Relaxed surfaces of Sr2Rh4PtB4 (Fmmm)

Miller indices refer to the conventional cell with roughly a = 5.6 Å, b = 10.2 Å, c = 11.3 Å. A slab's termination, or an adsorbate's site, needn't be the most stable one. Unless it was free, the lattice is the bulk crystal's, which may come from another functional.

A (010) slab (24 B, 6 Pt, 24 Rh and 12 Sr atoms), relaxed in r2SCAN:
66
Lattice="6.2996 0 0 1.3735 9.9931 0 0 0 30.4854" pbc="T T F"
Sr 6.011 2.906 7.803
Pt 3.837 4.997 7.777
Sr 1.66 7.086 7.804
B 2.573 4.369 9.272
B 5.1 5.624 9.272
B 1.276 0.637 9.576
B 6.396 9.354 9.577
Rh 0.686 4.996 10.044
Rh 3.149 -0.001 10.131
Rh 1.911 2.518 10.097
Rh 5.761 7.474 10.099
Rh 5.669 1.222 10.217
Rh 2.003 8.77 10.219
Rh 4.435 3.726 10.297
Rh 3.237 6.267 10.299
B 3.725 1.85 11.027
B 6.408 3.184 10.979
B 1.265 6.808 10.979
B 3.947 8.142 11.028
Sr 1.481 0.739 12.71
Pt 5.06 2.493 12.738
Sr 2.352 4.276 12.696
Sr 5.32 5.714 12.697
Pt 2.613 7.5 12.741
Sr 6.193 9.257 12.71
B 3.769 1.854 14.403
B 6.376 3.141 14.404
B 1.295 6.85 14.405
B 3.907 8.141 14.403
Rh 3.152 0.001 15.243
Rh 5.686 1.25 15.241
Rh 1.92 2.499 15.241
Rh 4.452 3.747 15.243
Rh 6.984 4.996 15.245
Rh 3.218 6.245 15.244
Rh 5.753 7.494 15.242
Rh 1.989 8.744 15.243
B 1.31 0.644 16.081
B 2.529 4.354 16.081
B 5.136 5.641 16.082
B 6.371 9.347 16.082
Pt 3.845 5.002 17.747
Pt 7.665 9.988 17.744
Sr 3.585 1.781 17.788
Sr 6.552 3.218 17.789
Sr 1.124 6.756 17.775
Sr 4.085 8.23 17.775
B 1.34 0.687 19.506
B 2.497 4.31 19.506
B 5.179 5.645 19.458
B 6.331 9.346 19.457
Rh 5.668 1.227 20.186
Rh 4.469 3.769 20.188
Rh 3.236 6.273 20.268
Rh 1.975 8.718 20.266
Rh 3.144 0.021 20.387
Rh 1.919 2.499 20.441
Rh 0.694 4.977 20.388
Rh 5.756 7.496 20.354
B 1.329 6.857 20.91
B 3.883 8.134 20.908
B 3.805 1.871 21.213
B 6.331 3.126 21.213
Sr 0.945 0.409 22.681
Pt 5.068 2.498 22.709
Sr 2.893 4.589 22.682

A (010) slab (12 B, 3 Pt, 12 Rh and 6 Sr atoms), relaxed in r2SCAN with the first 11 atoms held:
33
Lattice="5.5706 0 0 2.7853 5.6504 0 0 0 28.8079" pbc="T T F"
B 2.785 1.457 12.728
B 5.571 4.194 12.728
Rh 1.393 0 13.565
Rh 4.178 0 13.565
Rh 1.393 2.825 13.565
Rh 4.178 2.825 13.565
B 5.571 1.457 14.402
B 2.785 4.194 14.402
Pt 0 0 16.079
Sr 2.785 1.635 16.079
Sr 5.571 4.015 16.079
B 5.571 1.403 7.973
B 2.785 4.247 7.973
Rh 1.393 2.825 8.498
Rh 4.178 2.825 8.498
Rh 1.389 0 8.562
Rh 4.182 0 8.562
B 2.785 1.501 9.364
B 5.571 4.149 9.364
Pt 2.785 0 11.045
Sr 5.571 1.643 11.033
Sr 2.785 4.007 11.033
B 5.571 1.465 17.801
B 2.785 4.185 17.801
Rh 1.388 0 18.545
Rh 4.182 0 18.545
Rh 1.393 2.825 18.666
Rh 4.178 2.825 18.666
B 2.785 1.446 19.507
B 5.571 4.205 19.507
Pt 2.785 0 21.022
Sr 5.571 1.648 21.2
Sr 2.785 4.002 21.2

A (021) slab (40 B, 10 Pt, 40 Rh and 20 Sr atoms), relaxed in r2SCAN with the first 44 atoms held:
110
Lattice="11.1412 0 0 2.7853 12.369 0 0 0 26.8855" pbc="T T F"
B 2.785 11.72 11.457
B 8.356 11.72 11.457
Rh 1.393 1.022 11.629
Rh 4.178 1.022 11.629
Rh 6.963 1.022 11.629
Rh 9.749 1.022 11.629
Pt 5.571 7.207 11.629
Pt 11.141 7.207 11.629
B 2.785 2.693 11.802
B 8.356 2.693 11.802
Sr 2.785 5.713 12.294
Sr 8.356 5.713 12.294
B 5.571 9.219 12.57
B 11.141 9.219 12.57
Rh 4.178 10.81 12.778
Rh 6.963 10.81 12.778
Rh 9.749 10.81 12.778
Rh 12.534 10.81 12.778
B 2.785 0.031 12.986
B 8.356 0.031 12.986
Sr 5.571 3.538 13.262
Sr 11.141 3.538 13.262
B 5.571 6.558 13.754
B 11.141 6.558 13.754
Pt 2.785 2.044 13.926
Pt 8.356 2.044 13.926
Rh 4.178 8.229 13.926
Rh 6.963 8.229 13.926
Rh 9.749 8.229 13.926
Rh 12.534 8.229 13.926
B 2.785 9.9 14.099
B 8.356 9.9 14.099
Sr 5.571 0.55 14.591
Sr 11.141 0.55 14.591
B 2.785 4.057 14.867
B 8.356 4.057 14.867
Rh 1.393 5.648 15.075
Rh 4.178 5.648 15.075
Rh 6.963 5.648 15.075
Rh 9.749 5.648 15.075
B 2.785 7.238 15.283
B 8.356 7.238 15.283
Sr 5.571 10.745 15.559
Sr 11.141 10.745 15.559
Sr 11.144 6.421 6.79
Rh 4.203 8.687 8.135
Rh 6.937 8.688 8.136
Rh 9.742 8.726 8.178
Rh 12.541 8.725 8.177
B 2.785 7.306 8.327
B 8.356 7.306 8.323
B 2.909 10.286 8.476
B 8.234 10.285 8.477
Sr 2.82 1.584 8.58
Sr 8.318 1.602 8.574
B 2.796 4.621 9.358
B 8.344 4.626 9.363
Rh 1.395 6.106 9.371
Rh 4.187 6.122 9.394
Rh 6.953 6.125 9.392
Rh 9.747 6.109 9.369
Pt 2.788 12.098 9.425
Pt 8.353 12.096 9.426
B 5.569 7.944 9.51
B 11.142 7.961 9.515
Sr 5.568 10.829 9.967
Sr 11.145 10.853 9.984
B 5.572 1.894 10.147
B 11.139 1.892 10.15
Rh 1.368 3.527 10.417
Rh 4.203 3.53 10.42
Rh 6.938 3.531 10.422
Rh 9.772 3.528 10.416
B 5.57 5.129 10.691
B 11.14 5.134 10.695
Sr 2.806 8.693 10.929
Sr 8.335 8.691 10.931
B 2.784 1.426 16.116
B 8.357 1.399 16.077
Rh 1.385 3.093 16.142
Rh 4.186 3.084 16.146
Rh 6.984 3.051 16.135
Rh 9.729 3.059 16.128
Pt 8.349 9.046 16.23
Pt 2.79 9.161 16.193
B 5.584 4.701 16.338
B 11.128 4.701 16.338
B 2.805 11.538 17.314
Sr 5.23 7.542 17.38
Sr 11.493 7.544 17.379
B 8.335 11.537 17.405
Rh 1.405 0.711 17.528
Rh 4.165 0.703 17.54
Rh 6.97 0.665 17.505
Rh 9.74 0.675 17.493
B 5.583 2.279 17.607
B 11.129 2.275 17.608
Sr 8.358 5.865 17.986
Rh 6.933 10.384 18.247
Rh 9.754 10.366 18.234
B 8.33 8.965 18.339
Rh 4.195 10.438 18.271
Rh 12.534 10.424 18.262
Pt 5.735 4.269 18.356
Pt 10.977 4.263 18.356
B 2.803 9.043 18.363
B 11.132 11.908 18.6
B 5.575 11.963 18.63
Sr 2.784 3.421 18.896
Sr 8.36 2.597 19.379

A (133) slab (40 B, 10 Pt, 40 Rh and 20 Sr atoms), relaxed in r2SCAN:
110
Lattice="9.7523 0 0 4.5667 14.2112 0 0 0 26.8203" pbc="T T F"
Rh 6.903 13.148 7.848
Rh 7.372 3.025 8.338
Rh 4.759 10.11 8.308
Sr 4.805 5.205 8.408
Sr 11.95 12.359 8.366
B 5.292 12.118 8.492
B 8.532 12.39 8.633
Sr 2.32 2.127 8.701
B 7.982 5.006 8.651
B 11.123 5.292 8.716
Sr 9.459 9.216 8.731
Rh 4.83 0.043 8.973
Rh 2.28 7.044 8.983
B 8.939 1.971 9.093
Pt 7.16 6.836 9.117
B 6.314 9.048 9.125
Pt 4.552 14.061 9.066
B 5.754 2.132 9.187
B 3.149 9.249 9.16
Rh 9.721 3.97 9.344
Rh 7.111 10.976 9.394
Rh 7.254 0.842 10.031
Rh 4.654 7.959 10.036
Rh 9.489 11.918 10.5
Rh 2.311 4.814 10.554
B 10.195 13.89 10.818
B 3.038 6.791 10.857
Sr 9.58 6.662 10.983
B 6.254 6.835 10.974
Pt 11.903 8.918 11.047
Sr 6.992 13.774 10.971
B 13.432 13.942 10.954
Pt 4.76 1.809 11.1
Rh 7.073 8.824 11.149
Rh 9.63 1.763 11.154
Sr 7.158 3.929 11.225
Sr 4.567 11.043 11.176
B 3.943 3.758 11.341
B 7.839 10.857 11.333
B 11.103 10.875 11.318
B 10.428 3.745 11.351
Rh 4.658 5.704 11.714
Rh 11.829 12.813 11.691
Rh 9.451 9.705 12.241
Rh 2.283 2.608 12.265
Rh 7.053 6.597 12.883
Rh 4.465 13.707 12.867
B 11.072 8.582 13.145
B 0.656 1.473 13.181
B 3.913 1.461 13.163
Sr 4.557 8.456 13.234
B 7.822 8.579 13.171
Sr 7.141 1.336 13.268
Rh 4.663 3.484 13.427
Pt 9.539 3.474 13.431
Pt 6.96 10.598 13.39
Rh 11.836 10.588 13.393
B 8.677 5.493 13.65
Sr 2.19 5.616 13.586
B 6.091 12.599 13.639
Sr 9.358 12.736 13.553
B 5.427 5.49 13.676
B 12.586 12.611 13.658
Rh 9.446 7.475 13.938
Rh 2.282 0.366 13.953
Rh 7.048 4.367 14.58
Rh 4.464 11.464 14.556
Rh 4.67 1.259 15.129
Rh 11.841 8.368 15.107
B 5.396 3.198 15.502
B 8.66 3.215 15.487
B 6.071 10.327 15.47
B 12.557 10.314 15.48
Sr 2.18 3.029 15.645
Sr 9.341 10.143 15.595
Rh 9.427 5.248 15.672
Rh 6.87 12.309 15.666
Pt 11.739 12.263 15.72
Sr 9.507 0.298 15.85
Pt 4.596 5.154 15.774
B 10.245 7.237 15.846
Sr 6.919 7.41 15.837
B 3.067 0.13 15.866
B 6.304 0.182 16.003
B 3.709 7.281 15.963
Rh 7.01 2.154 16.32
Rh 4.436 9.259 16.267
Rh 2.093 6.114 16.784
Rh 9.245 13.23 16.789
Rh 9.388 3.096 17.427
Rh 6.778 10.102 17.476
B 10.745 11.94 17.633
B 3.598 4.823 17.66
B 10.186 5.024 17.695
Pt 9.339 7.236 17.703
B 7.56 12.101 17.728
Pt 2.195 0.011 17.754
Rh 4.467 7.028 17.837
Rh 11.669 14.029 17.847
Sr 7.04 4.856 18.089
B 5.376 8.78 18.105
Sr 4.426 11.945 18.119
B 7.967 1.682 18.187
B 8.517 9.066 18.169
B 1.455 1.954 18.329
Sr 11.694 8.867 18.412
Sr 4.549 1.713 18.455
Rh 1.988 3.962 18.512
Rh 9.128 11.047 18.483
Rh 9.596 0.924 18.972

A (011) slab (12 B, 3 Pt, 12 Rh and 6 Sr atoms), relaxed in r2SCAN with the first 13 atoms held:
33
Lattice="5.5706 0 0 0 7.5639 0 0 0 26.2214" pbc="T T F"
Sr 2.785 6.342 11.009
B 2.785 3.316 11.456
Rh 1.393 1.671 11.8
Rh 4.178 1.671 11.8
B 0 0.027 12.143
Sr 0 4.565 12.591
B 2.785 1.14 13.393
Pt 2.785 3.343 13.678
Rh 1.393 7.125 13.678
Rh 4.178 7.125 13.678
B 2.785 5.546 13.963
Sr 0 2.121 14.765
B 0 6.659 15.213
B 0 7.192 7.744
Sr 2.785 1.271 8.253
Rh 1.396 5.932 8.318
Rh 4.175 5.932 8.318
B 2.785 4.392 8.452
B 0 5.156 9.565
Pt 0 0.108 9.929
Rh 1.415 3.664 9.872
Rh 4.155 3.664 9.872
B 0 2.176 10.21
Rh 1.395 5.016 15.53
Rh 4.176 5.016 15.53
B 2.785 3.313 15.956
Sr 2.785 0.386 16.399
B 0 4.504 17.169
Pt 0 6.899 17.251
Rh 1.357 2.968 17.44
Rh 4.213 2.968 17.44
B 0 1.344 17.647
Sr 2.785 5.253 18.627
